Relaxed point defects in InScO6Sr4Se2Cu2 (P21/m)

Each is one defect in a periodic cell, named by the atoms that it adds and removes. Nearby atoms may have rearranged, and its site needn't be the most stable one. Unless it was free, the lattice is the bulk crystal's, which may come from another functional.

One interstitial In atom (Cu16In9O48Sc8Se16Sr32, charge +1), loosely relaxed in r2SCAN:
129
Lattice="-11.6433 0 -0.0062 -5.8217 11.5784 -0.0031 0.0192 0 -15.7308" pbc="T T T"
Se -5.817 1.511 -14.315
Se -2.901 4.383 -14.3
Se -11.62 7.288 -14.326
Se -5.85 7.262 -14.339
Se -14.582 10.191 -14.321
Se -8.683 10.194 -14.319
Se -11.609 1.533 -14.202
Se -8.781 4.332 -14.222
Sr -8.654 1.42 -12.861
Sr -5.879 4.373 -12.854
Sr -11.702 4.452 -12.92
Sr -14.587 7.3 -12.912
Sr -11.621 10.196 -12.905
Sr -2.853 1.494 -12.826
Sr -8.715 7.239 -12.849
Sr -5.827 10.224 -12.819
O -4.296 0.03 -11.391
O -7.303 5.802 -11.372
O -4.372 5.819 -11.404
O -13.168 5.883 -11.396
O -13.133 8.764 -11.389
O -10.134 8.756 -11.394
O -13.045 3.031 -11.289
O -4.355 2.972 -11.287
O -10.209 5.743 -11.29
O -16.021 8.784 -11.347
O -13.072 11.559 -11.324
O -1.448 0.033 -11.234
O -10.107 0.144 -11.233
O -7.38 2.897 -11.205
O -7.296 8.749 -11.219
In -11.633 7.346 -11.137
In -5.775 1.476 -11.025
Sc -2.966 4.409 -11.027
In -5.833 7.276 -11.024
Sc -14.554 10.143 -11.002
Sc -8.73 10.177 -10.977
In -11.644 1.526 -10.798
Sc -8.702 4.416 -10.734
O -10.237 3.043 -10.219
Sr -12.017 4.857 -9.465
Sr -14.67 7.342 -9.254
Sr -8.288 1.127 -9.241
Sr -2.983 1.304 -9.17
Sr -5.734 4.543 -9.224
Sr -8.775 7.332 -9.212
Sr -11.572 10.075 -9.229
Sr -5.862 10.128 -9.214
O -2.965 4.611 -9.046
O -11.574 7.334 -8.998
O -14.528 10.085 -9.008
O -8.857 10.167 -8.981
O -5.697 1.236 -8.935
O -8.305 4.853 -8.87
O -5.622 7.257 -8.917
O -11.981 1.231 -8.722
In -10.44 2.845 -7.967
O -11.924 4.482 -7.103
O -8.199 0.945 -6.853
O -5.691 4.278 -6.86
O -14.439 7.22 -6.822
O -8.544 7.36 -6.78
O -11.653 9.966 -6.838
O -6.082 9.996 -6.812
O -2.987 1.216 -6.743
Sr -2.897 4.433 -6.6
Sr -11.702 7.262 -6.57
Sr -5.756 1.421 -6.541
Sr -8.291 4.626 -6.511
Sr -5.83 7.357 -6.524
Sr -8.812 10.047 -6.527
Sr -14.377 10.062 -6.544
Sr -12.056 0.953 -6.356
Sc -8.688 1.369 -4.984
In -11.585 4.251 -5.005
Sc -14.507 7.188 -4.832
Sc -8.707 7.241 -4.795
Sc -2.97 1.389 -4.749
In -5.737 4.299 -4.748
O -10.103 5.731 -4.668
In -5.834 10.03 -4.677
In -11.657 10.099 -4.733
O -7.284 2.846 -4.602
O -1.447 2.797 -4.618
O -16.011 11.544 -4.634
O -10.143 2.803 -4.509
O -13.042 5.746 -4.527
O -4.255 5.745 -4.465
O -7.22 5.798 -4.506
O -10.16 8.62 -4.462
O -4.333 8.585 -4.505
O -4.329 2.817 -4.361
O -13.11 8.615 -4.427
O -7.338 11.522 -4.366
O -10.201 11.55 -4.396
O -7.292 8.602 -4.288
O -13.146 11.548 -4.313
Sr -11.595 1.442 -2.97
Sr -8.737 4.259 -3.021
Sr -2.813 4.299 -2.96
Sr -11.619 7.151 -2.968
Sr -5.868 1.411 -2.894
Sr -5.785 7.156 -2.896
Sr -14.565 10.098 -2.923
Sr -8.754 10.089 -2.861
Se -2.878 1.433 -1.455
Se -11.618 4.303 -1.464
Se -8.731 7.15 -1.472
Se -14.544 7.189 -1.46
Se -8.758 1.43 -1.446
Se -5.825 4.286 -1.449
Se -11.64 10.081 -1.412
Se -5.811 10.119 -1.445
Cu -7.271 0.011 -0.015
Cu -4.416 0.037 -0.012
Cu -10.321 0.088 -0.006
Cu -1.392 0.082 -0.004
Cu -10.167 2.891 -0.01
Cu -4.27 2.891 -0.026
Cu -1.463 2.896 -0.002
Cu -7.384 2.951 -0.013
Cu -7.292 5.705 -0.01
Cu -13.031 5.78 -0.02
Cu -10.19 5.789 -0.013
Cu -4.404 5.787 -0.017
Cu -16 8.676 -0.019
Cu -13.197 8.686 -0.018
Cu -10.089 8.684 -0.02
Cu -7.356 8.688 -0.02

One interstitial In atom (Cu16In9O48Sc8Se16Sr32, charge +2, atomic moments summing to 0.7 μB), loosely relaxed in r2SCAN:
129
Lattice="-11.6433 0 -0.0062 -5.8217 11.5784 -0.0031 0.0192 0 -15.7308" pbc="T T T"
Se -5.78 1.479 -14.323
Se -2.892 4.343 -14.292
Se -5.83 7.239 -14.341
Se -11.6 7.26 -14.327
Se -14.555 10.147 -14.323
Se -8.663 10.156 -14.312
Se -11.587 1.507 -14.234
Se -8.757 4.315 -14.23
Sr -8.617 1.392 -12.945
Sr -11.69 4.436 -12.921
Sr -14.555 7.258 -12.898
Sr -11.58 10.142 -12.898
Sr -2.804 1.472 -12.806
Sr -5.841 4.355 -12.848
Sr -8.696 7.22 -12.833
Sr -5.81 10.204 -12.81
O -4.261 0 -11.399
O -13.129 5.841 -11.364
O -7.269 5.784 -11.371
O -4.339 5.788 -11.383
O -15.995 8.758 -11.362
O -13.039 11.523 -11.379
O -10.064 0.132 -11.314
O -10.189 5.68 -11.274
O -13.1 8.719 -11.321
O -10.11 8.715 -11.335
O -7.351 2.863 -11.244
O -4.293 2.93 -11.232
O -12.971 3.011 -11.214
O -7.273 8.731 -11.185
O -1.415 0.026 -11.145
In -5.746 1.449 -11.074
In -11.602 7.29 -11.08
Sc -2.924 4.394 -10.979
In -5.803 7.259 -11.01
Sc -14.529 10.11 -11.046
Sc -8.701 10.155 -10.936
In -11.579 1.497 -10.784
Sc -8.653 4.397 -10.738
O -10.117 2.961 -10.144
Sr -8.283 1.098 -9.414
Sr -11.974 4.781 -9.387
Sr -3.044 1.289 -9.184
Sr -5.703 4.557 -9.208
Sr -14.63 7.322 -9.243
Sr -8.747 7.311 -9.206
Sr -11.561 10.08 -9.25
Sr -5.756 10.131 -9.19
O -5.727 1.186 -8.953
O -2.933 4.611 -8.997
O -14.579 10.147 -9.041
O -8.252 4.848 -8.873
O -11.541 7.239 -8.939
O -5.577 7.227 -8.906
O -8.911 10.208 -8.949
O -11.658 1.139 -8.667
In -10.312 2.723 -7.969
O -11.965 3.937 -7.067
O -8.69 1.388 -6.992
O -11.779 9.988 -6.865
O -5.692 4.159 -6.85
O -8.511 7.394 -6.782
O -14.43 7.464 -6.838
O -6.102 10.014 -6.806
O -3.022 1.443 -6.726
Sr -5.803 1.485 -6.554
Sr -2.942 4.226 -6.568
Sr -14.455 10.089 -6.576
Sr -8.276 4.642 -6.516
Sr -11.73 7.407 -6.533
Sr -5.834 7.404 -6.522
Sr -8.752 10.034 -6.51
Sr -12.116 1.084 -6.31
Sc -8.796 1.454 -4.958
In -11.63 4.263 -4.971
Sc -14.53 7.228 -4.875
Sc -8.721 7.256 -4.802
In -11.697 10.131 -4.762
Sc -3.02 1.421 -4.695
In -5.767 4.328 -4.736
O -10.133 5.747 -4.726
In -5.863 10.072 -4.679
O -10.255 0.031 -4.599
O -7.334 2.872 -4.593
O -13.056 5.783 -4.643
O -7.396 0.016 -4.541
O -10.199 2.835 -4.456
O -1.498 2.819 -4.483
O -7.24 5.82 -4.508
O -4.279 5.783 -4.527
O -4.345 8.637 -4.509
O -10.184 8.65 -4.531
O -4.444 0.013 -4.434
O -13.125 8.64 -4.381
O -7.405 11.534 -4.408
O -4.37 2.854 -4.319
O -7.316 8.628 -4.294
Sr -8.762 4.301 -3
Sr -11.639 7.181 -2.974
Sr -14.587 10.131 -2.955
Sr -5.928 1.436 -2.915
Sr -11.651 1.456 -2.905
Sr -2.851 4.343 -2.943
Sr -5.795 7.195 -2.905
Sr -8.785 10.102 -2.872
Se -2.909 1.438 -1.451
Se -11.639 4.338 -1.458
Se -5.839 4.326 -1.461
Se -14.549 7.218 -1.47
Se -8.75 7.18 -1.489
Se -5.83 10.131 -1.468
Se -8.757 1.44 -1.443
Se -11.657 10.111 -1.442
Cu -4.335 2.914 -0.057
Cu -10.278 0.004 -0.012
Cu -7.275 0.008 -0.017
Cu -1.403 0.077 -0.004
Cu -10.179 2.906 -0.019
Cu -1.46 2.888 -0.003
Cu -7.336 2.952 -0.011
Cu -7.323 5.719 -0.017
Cu -13.097 5.791 -0.023
Cu -10.145 5.769 -0.018
Cu -4.361 5.785 -0.012
Cu -16.009 8.687 -0.024
Cu -13.126 8.679 -0.025
Cu -10.093 8.682 -0.022
Cu -7.303 8.672 -0.021
Cu -10.193 11.572 -0.016

O in place of one Sr atom (Cu16In8O49Sc8Se16Sr31, charge -2), loosely relaxed in r2SCAN:
128
Lattice="-11.6433 0 -0.0062 -5.8217 11.5784 -0.0031 0.0192 0 -15.7308" pbc="T T T"
Cu -7.295 2.962 -15.724
Cu -4.322 5.736 -15.716
Cu -13.073 5.789 -15.722
Cu -10.178 5.787 -15.722
Cu -7.227 5.798 -15.723
Cu -13.023 8.643 -15.732
Cu -10.257 8.688 -15.729
Se -11.578 1.524 -14.825
Se -5.799 1.489 -14.342
Se -11.622 7.221 -14.278
Se -5.775 7.284 -14.318
Se -14.512 10.135 -14.298
Se -8.68 10.175 -14.317
Se -2.85 4.346 -14.246
Se -8.682 4.405 -14.247
O -11.9 1.254 -13.044
Sr -5.773 4.335 -12.806
Sr -14.486 7.192 -12.766
Sr -8.738 7.221 -12.79
Sr -11.616 10.176 -12.84
Sr -8.844 1.534 -12.716
Sr -2.757 1.506 -12.704
Sr -5.826 10.262 -12.74
O -4.304 0.009 -11.379
O -7.245 5.781 -11.374
O -4.335 5.772 -11.388
O -10.162 8.743 -11.394
O -7.301 0.02 -11.319
O -15.961 8.716 -11.279
O -13.077 8.741 -11.311
O -15.953 11.549 -11.253
O -7.245 2.947 -11.237
O -4.3 2.918 -11.247
O -7.294 8.727 -11.209
O -10.05 5.872 -11.082
In -5.802 1.456 -10.961
In -11.62 7.245 -10.989
In -5.805 7.253 -11.002
O -7.303 11.558 -10.978
O -10.035 2.866 -10.856
Sc -8.695 4.389 -10.863
O -13.202 5.878 -10.91
Sc -14.519 10.139 -10.944
Sc -8.752 10.132 -10.888
In -11.623 1.498 -10.806
Sc -2.915 4.375 -10.748
O -1.542 2.881 -10.534
Sr -11.54 4.474 -9.406
Sr -8.764 1.326 -9.195
Sr -3.057 1.326 -9.205
Sr -5.842 4.506 -9.199
Sr -14.668 7.233 -9.204
Sr -8.807 7.252 -9.2
Sr -11.615 10.1 -9.202
Sr -5.713 10.185 -9.222
O -5.667 1.213 -8.878
O -8.556 4.644 -8.894
O -5.696 7.154 -8.893
O -11.418 7.384 -8.873
O -14.56 10.171 -8.946
O -9.001 10.155 -8.913
O -3.331 4.667 -8.832
O -11.257 1.044 -8.747
O -11.837 4.211 -6.971
O -6.08 9.87 -6.882
O -8.476 1.639 -6.798
O -2.763 1.625 -6.817
O -6.012 4.155 -6.844
O -14.375 7.45 -6.803
O -8.581 7.415 -6.778
O -11.87 9.99 -6.838
Sr -5.88 1.541 -6.554
Sr -8.591 4.298 -6.562
Sr -2.85 4.295 -6.565
Sr -11.71 7.366 -6.555
Sr -11.711 1.567 -6.546
Sr -5.922 7.331 -6.542
Sr -14.432 10.075 -6.544
Sr -8.655 10.05 -6.54
In -11.641 4.373 -4.88
Sc -8.712 1.482 -4.847
Sc -2.903 1.476 -4.845
In -5.819 4.352 -4.774
Sc -14.544 7.269 -4.847
Sc -8.73 7.262 -4.82
In -5.831 10.137 -4.821
In -11.651 10.158 -4.768
O -10.168 0.041 -4.661
O -4.341 0.043 -4.583
O -10.17 5.831 -4.565
O -4.338 5.831 -4.587
O -1.473 0.044 -4.507
O -10.166 2.901 -4.539
O -4.332 2.897 -4.477
O -13.114 5.837 -4.515
O -7.295 5.83 -4.495
O -15.986 8.684 -4.496
O -10.171 8.688 -4.485
O -7.302 0.048 -4.447
O -7.302 2.899 -4.351
O -1.47 2.906 -4.431
O -13.126 8.686 -4.368
O -7.311 8.679 -4.368
Sr -11.643 1.478 -2.985
Sr -8.746 4.379 -2.958
Sr -2.902 4.379 -2.965
Sr -14.562 10.147 -2.951
Sr -5.82 1.473 -2.927
Sr -5.82 7.25 -2.939
Sr -11.648 7.254 -2.937
Sr -8.748 10.149 -2.945
Se -2.93 1.473 -1.552
Se -5.828 10.123 -1.573
Se -8.771 1.475 -1.498
Se -11.642 4.39 -1.526
Se -5.818 4.366 -1.492
Se -14.568 7.25 -1.451
Se -8.75 7.255 -1.451
Se -11.646 10.186 -1.459
Cu -1.574 3.058 -0.101
Cu -10.009 3.151 -0.091
Cu -15.924 11.421 -0.092
Cu -7.341 11.511 -0.112
Cu -7.323 0.079 -0.009
Cu -4.309 0.082 -0.002
Cu -4.304 2.974 -0.005
Cu -7.271 8.685 -0.008
Cu -16.046 8.762 -0.014

O in place of one Sr atom (Cu16In8O49Sc8Se16Sr31, charge -4), loosely relaxed in r2SCAN:
128
Lattice="-11.6433 0 -0.0062 -5.8217 11.5784 -0.0031 0.0192 0 -15.7308" pbc="T T T"
Cu -4.244 2.904 -15.726
Cu -10.215 5.716 -15.734
Cu -7.2 8.686 -15.732
Cu -10.216 8.761 -15.728
Se -11.609 1.445 -14.392
Se -14.486 10.123 -14.367
Se -5.751 1.441 -14.341
Se -8.675 4.337 -14.34
Se -2.851 4.384 -14.292
Se -11.605 7.219 -14.311
Se -5.751 7.27 -14.291
Se -8.675 10.143 -14.281
Sr -5.788 4.343 -12.808
Sr -8.699 7.206 -12.81
Sr -5.769 10.158 -12.786
Sr -2.754 1.448 -12.688
Sr -8.617 1.499 -12.721
Sr -11.623 4.218 -12.734
Sr -14.52 7.36 -12.738
Sr -11.673 10.179 -12.749
O -15.893 11.57 -11.788
O -4.316 2.922 -11.408
O -10.142 5.75 -11.383
O -13.079 8.721 -11.371
O -10.125 8.715 -11.382
O -1.465 2.931 -11.295
O -7.189 3.004 -11.276
O -7.289 5.772 -11.267
O -4.314 5.798 -11.339
O -7.285 8.677 -11.333
O -4.284 0.011 -11.213
O -10.164 2.912 -11.221
O -13.105 5.786 -11.205
O -13.031 11.537 -11.152
O -15.972 8.777 -11.099
Sc -2.879 4.324 -10.955
In -11.612 7.244 -11.026
In -5.797 7.226 -10.959
O -7.158 11.526 -11.017
Sc -8.707 10.131 -10.914
In -5.811 1.478 -10.796
Sc -8.72 4.298 -10.828
Sc -14.666 10.365 -10.56
In -11.22 1.205 -10.453
Sr -2.835 1.597 -9.228
Sr -11.61 4.338 -9.247
Sr -5.682 4.333 -9.21
Sr -8.825 7.182 -9.201
Sr -14.533 7.255 -9.225
Sr -6.11 9.803 -9.157
Sr -11.597 9.927 -9.234
O -15.94 11.362 -9.186
O -3.052 4.309 -8.962
O -8.734 9.867 -8.954
O -8.906 4.668 -8.917
O -11.413 7.31 -8.914
O -5.351 1.845 -8.82
O -12.097 2.034 -8.75
O -5.751 7.225 -8.849
O -13.937 9.534 -8.815
Sr -14.914 10.785 -7.126
O -11.803 4.609 -6.85
O -11.352 10.458 -6.918
O -2.805 1.256 -6.766
O -6.06 4.485 -6.845
O -14.402 6.861 -6.82
O -8.568 7.245 -6.786
O -6.005 10.283 -6.84
O -8.459 1.607 -6.667
Sr -11.807 1.387 -6.564
Sr -5.849 1.431 -6.598
Sr -8.647 4.194 -6.63
Sr -2.774 4.366 -6.564
Sr -11.743 7.14 -6.571
Sr -8.782 10.169 -6.566
Sr -5.95 7.096 -6.506
Sc -14.555 7.239 -4.906
In -11.666 10.162 -4.888
Sc -2.924 1.416 -4.81
In -5.842 4.341 -4.764
In -11.643 4.371 -4.779
Sc -8.742 7.248 -4.837
In -5.838 10.123 -4.779
Sc -8.687 1.49 -4.746
O -10.172 0.05 -4.558
O -4.344 2.88 -4.566
O -10.159 2.919 -4.488
O -1.473 2.872 -4.527
O -10.183 5.85 -4.452
O -4.358 5.807 -4.479
O -13.081 8.632 -4.543
O -4.382 8.622 -4.523
O -10.176 8.688 -4.534
O -7.266 0.047 -4.375
O -4.342 0.02 -4.37
O -1.477 0.024 -4.355
O -13.142 5.817 -4.358
O -7.304 5.836 -4.38
O -7.312 8.662 -4.411
O -7.283 2.91 -4.278
Sr -14.551 10.114 -3.078
Sr -11.639 1.464 -2.963
Sr -2.929 4.359 -2.959
Sr -11.653 7.276 -2.957
Sr -5.797 1.443 -2.903
Sr -8.747 4.391 -2.913
Sr -5.824 7.24 -2.93
Sr -8.76 10.121 -2.932
Se -8.767 1.454 -1.523
Se -2.91 1.462 -1.503
Se -11.679 4.36 -1.502
Se -14.574 7.257 -1.519
Se -11.656 10.142 -1.482
Se -5.819 10.138 -1.512
Se -5.809 4.343 -1.428
Se -8.755 7.266 -1.416
Cu -15.992 8.735 -0.075
Cu -7.315 0.081 -0.02
Cu -7.31 2.817 -0.014
Cu -10.19 2.927 -0.026
Cu -1.465 2.888 -0.001
Cu -4.341 5.796 -0.003
Cu -13.14 5.868 -0.015
Cu -7.241 5.857 -0.005
Cu -13.08 8.662 -0.016
Cu -15.961 11.55 -0.021
Cu -10.122 11.538 -0.008
Cu -7.281 11.572 -0.014

O in place of one Sr atom (Cu16In8O49Sc8Se16Sr31, charge -3, atomic moments summing to 0.8 μB), loosely relaxed in r2SCAN:
128
Lattice="-11.6433 0 -0.0062 -5.8217 11.5784 -0.0031 0.0192 0 -15.7308" pbc="T T T"
Cu -7.165 5.788 -15.729
Cu -4.349 5.785 -15.722
Se -11.559 1.525 -15.05
Se -5.786 1.48 -14.335
Se -8.67 4.385 -14.311
Se -2.865 4.356 -14.283
Se -11.631 7.217 -14.306
Se -5.778 7.308 -14.31
Se -14.518 10.142 -14.284
Se -8.69 10.168 -14.324
O -11.922 1.244 -12.795
Sr -5.774 4.327 -12.797
Sr -14.497 7.18 -12.765
Sr -8.738 7.22 -12.797
Sr -11.615 10.175 -12.839
Sr -9.036 1.547 -12.702
Sr -2.681 1.507 -12.71
Sr -5.838 10.358 -12.708
O -7.305 0.015 -11.35
O -4.298 0.005 -11.378
O -7.245 5.783 -11.387
O -4.345 5.768 -11.382
O -10.175 8.729 -11.409
O -15.955 8.711 -11.283
O -13.074 8.721 -11.336
O -7.257 2.95 -11.243
O -4.288 2.91 -11.232
O -7.311 8.727 -11.23
O -10.047 5.87 -11.1
O -15.937 11.524 -11.148
In -5.814 1.452 -10.987
In -11.624 7.229 -11.008
In -5.811 7.266 -11.018
O -13.21 5.867 -10.913
Sc -14.507 10.131 -10.945
O -10.04 2.886 -10.752
Sc -8.695 4.391 -10.845
Sc -8.773 10.115 -10.849
In -11.655 1.506 -10.718
Sc -2.924 4.375 -10.697
O -7.336 11.52 -10.743
O -1.559 2.912 -10.338
Sr -11.526 4.508 -9.373
Sr -8.743 1.309 -9.196
Sr -3.1 1.301 -9.2
Sr -5.86 4.545 -9.202
Sr -14.672 7.254 -9.207
Sr -8.821 7.267 -9.2
Sr -11.646 10.076 -9.197
Sr -5.686 10.186 -9.214
O -5.714 1.192 -8.891
O -8.53 4.697 -8.883
O -5.716 7.183 -8.904
O -11.44 7.343 -8.884
O -14.491 10.12 -8.941
O -9.095 10.054 -8.885
O -3.378 4.733 -8.802
O -11.184 1.021 -8.685
O -6.03 4.148 -6.856
O -11.828 4.218 -6.949
O -6.099 9.869 -6.872
O -2.748 1.615 -6.816
O -8.471 1.661 -6.792
O -8.578 7.419 -6.778
O -14.363 7.464 -6.811
O -11.868 9.958 -6.836
Sr -5.892 1.549 -6.566
Sr -8.596 4.299 -6.564
Sr -2.832 4.289 -6.57
Sr -5.926 7.346 -6.554
Sr -11.709 7.35 -6.563
Sr -11.696 1.566 -6.519
Sr -8.665 10.043 -6.544
Sr -14.421 10.077 -6.545
In -11.637 4.373 -4.855
Sc -14.543 7.273 -4.863
Sc -8.71 1.487 -4.841
Sc -2.895 1.472 -4.842
In -5.814 4.358 -4.794
Sc -8.726 7.261 -4.823
In -5.831 10.145 -4.813
In -11.643 10.154 -4.775
O -10.161 0.041 -4.662
O -4.334 0.037 -4.599
O -10.162 5.834 -4.584
O -4.335 5.834 -4.603
O -7.291 0.048 -4.489
O -1.465 0.049 -4.478
O -10.163 2.901 -4.516
O -4.327 2.901 -4.512
O -13.115 5.843 -4.538
O -7.288 5.836 -4.501
O -15.983 8.686 -4.523
O -10.163 8.689 -4.483
O -7.291 2.905 -4.371
O -1.467 2.904 -4.427
O -13.124 8.688 -4.376
O -7.308 8.678 -4.375
Sr -5.812 1.474 -2.953
Sr -8.73 4.384 -2.967
Sr -2.906 4.385 -2.983
Sr -5.812 7.252 -2.952
Sr -14.557 10.149 -2.97
Sr -11.637 1.485 -2.919
Sr -11.642 7.266 -2.947
Sr -8.736 10.146 -2.948
Se -8.679 1.462 -1.584
Se -2.963 1.472 -1.594
Se -11.644 4.44 -1.593
Se -5.805 10.099 -1.595
Se -5.799 4.366 -1.51
Se -14.562 7.256 -1.474
Se -11.641 10.184 -1.465
Se -8.728 7.259 -1.447
Cu -10.001 3.145 -0.19
Cu -1.622 3.078 -0.177
Cu -15.85 11.419 -0.121
Cu -7.366 11.485 -0.149
Cu -7.327 0.079 -0.003
Cu -4.299 0.085 -0.003
Cu -7.29 2.896 -0.003
Cu -4.319 2.948 -0.003
Cu -13.092 5.783 -0.01
Cu -10.205 5.776 -0.007
Cu -13.069 8.677 -0.006
Cu -10.275 8.684 -0.006
Cu -7.246 8.724 -0.013
Cu -16.013 8.761 -0.012

O in place of one Cu atom (Cu15In8O49Sc8Se16Sr32, charge -1), loosely relaxed in r2SCAN:
128
Lattice="-11.6433 0 -0.0062 -5.8217 11.5784 -0.0031 0.0192 0 -15.7308" pbc="T T T"
Se -11.763 1.611 -14.874
Se -5.799 1.428 -14.279
Se -8.665 4.337 -14.278
Se -11.594 7.199 -14.32
Se -5.833 7.253 -14.258
Se -14.528 10.125 -14.329
Se -8.698 10.147 -14.283
Se -3.008 4.462 -14.234
O -11.387 1.02 -13.153
Sr -8.814 1.383 -12.793
Sr -2.832 1.428 -12.803
Sr -11.618 4.291 -12.834
Sr -5.818 4.335 -12.795
Sr -8.696 7.241 -12.813
Sr -14.525 7.274 -12.815
Sr -11.641 10.121 -12.818
Sr -5.767 10.163 -12.792
O -4.318 2.906 -11.366
O -10.148 8.689 -11.387
O -10.138 2.929 -11.314
O -1.471 2.904 -11.331
O -10.127 5.757 -11.313
O -15.957 8.713 -11.344
O -13.083 8.67 -11.279
O -7.282 8.704 -11.254
O -10.133 11.547 -11.283
O -7.282 2.893 -11.247
O -13.084 5.741 -11.21
O -7.262 5.765 -11.155
O -4.321 5.766 -11.229
O -13.084 11.532 -11.17
In -11.608 7.209 -10.988
O -15.931 11.535 -10.955
In -11.626 1.446 -10.938
In -5.792 1.43 -10.948
Sc -8.712 4.327 -10.917
Sc -2.888 4.327 -10.935
In -5.793 7.246 -10.94
Sc -14.505 10.094 -10.852
Sc -8.738 10.101 -10.861
O -7.306 11.543 -10.921
Sr -2.955 1.528 -9.209
Sr -8.84 1.551 -9.221
Sr -5.715 4.249 -9.243
Sr -11.558 4.282 -9.219
Sr -14.605 7.264 -9.206
Sr -8.828 7.255 -9.21
Sr -11.593 9.976 -9.205
Sr -5.723 10.042 -9.237
O -2.998 4.173 -8.954
O -5.573 1.667 -8.869
O -8.878 4.216 -8.941
O -11.435 7.357 -8.892
O -5.584 7.448 -8.861
O -14.541 9.828 -8.891
O -8.969 9.861 -8.908
O -11.459 1.771 -8.848
O -11.815 4.551 -6.868
O -6.004 4.581 -6.925
O -11.81 10.321 -6.876
O -6.013 10.378 -6.905
O -8.58 1.246 -6.831
O -2.728 1.26 -6.812
O -14.327 7.006 -6.823
O -8.602 7.01 -6.827
Sr -8.617 4.395 -6.556
Sr -2.765 4.398 -6.559
Sr -8.629 10.192 -6.553
Sr -5.875 1.334 -6.545
Sr -11.696 1.373 -6.539
Sr -11.688 7.125 -6.542
Sr -5.891 7.153 -6.543
Sr -14.423 10.187 -6.528
Sc -8.707 1.427 -4.853
In -5.8 4.344 -4.855
Sc -14.522 7.218 -4.865
Sc -8.718 7.205 -4.864
Sc -2.881 1.426 -4.842
In -11.628 4.332 -4.786
In -11.625 10.117 -4.795
In -5.81 10.132 -4.822
O -15.974 8.649 -4.677
O -10.145 2.862 -4.591
O -7.267 2.867 -4.595
O -4.324 2.871 -4.62
O -10.152 8.639 -4.589
O -7.29 8.645 -4.593
O -10.144 0.007 -4.492
O -4.321 0.005 -4.505
O -1.457 2.86 -4.498
O -10.149 5.791 -4.468
O -4.327 5.804 -4.513
O -13.107 8.653 -4.498
O -7.281 0.008 -4.407
O -1.464 0.012 -4.373
O -13.105 5.801 -4.373
O -7.284 5.798 -4.405
Sr -5.812 1.452 -2.967
Sr -8.695 4.316 -2.965
Sr -2.924 4.342 -2.974
Sr -5.816 7.237 -2.974
Sr -8.709 10.093 -2.964
Sr -11.606 1.407 -2.917
Sr -11.627 7.23 -2.936
Sr -14.554 10.138 -2.925
Se -8.635 1.454 -1.545
Se -2.926 1.46 -1.478
Se -11.655 4.313 -1.453
Se -5.802 4.356 -1.476
Se -14.557 7.245 -1.503
Se -8.732 7.216 -1.469
Se -5.827 10.026 -1.541
Se -11.613 10.11 -1.478
Cu -9.979 2.904 -0.106
Cu -1.795 3.187 -0.095
Cu -7.295 11.413 -0.124
Cu -7.258 2.852 -0.021
Cu -4.431 2.897 -0.003
Cu -10.149 5.711 -0.023
Cu -13.15 5.843 -0.013
Cu -7.26 5.798 -0.017
Cu -4.43 5.913 -0.023
Cu -16.006 8.693 -0.02
Cu -13.102 8.682 -0.007
Cu -10.175 8.684 -0.021
Cu -7.28 8.685 -0.01
Cu -13.113 11.568 -0.019
Cu -10.181 11.576 -0.017
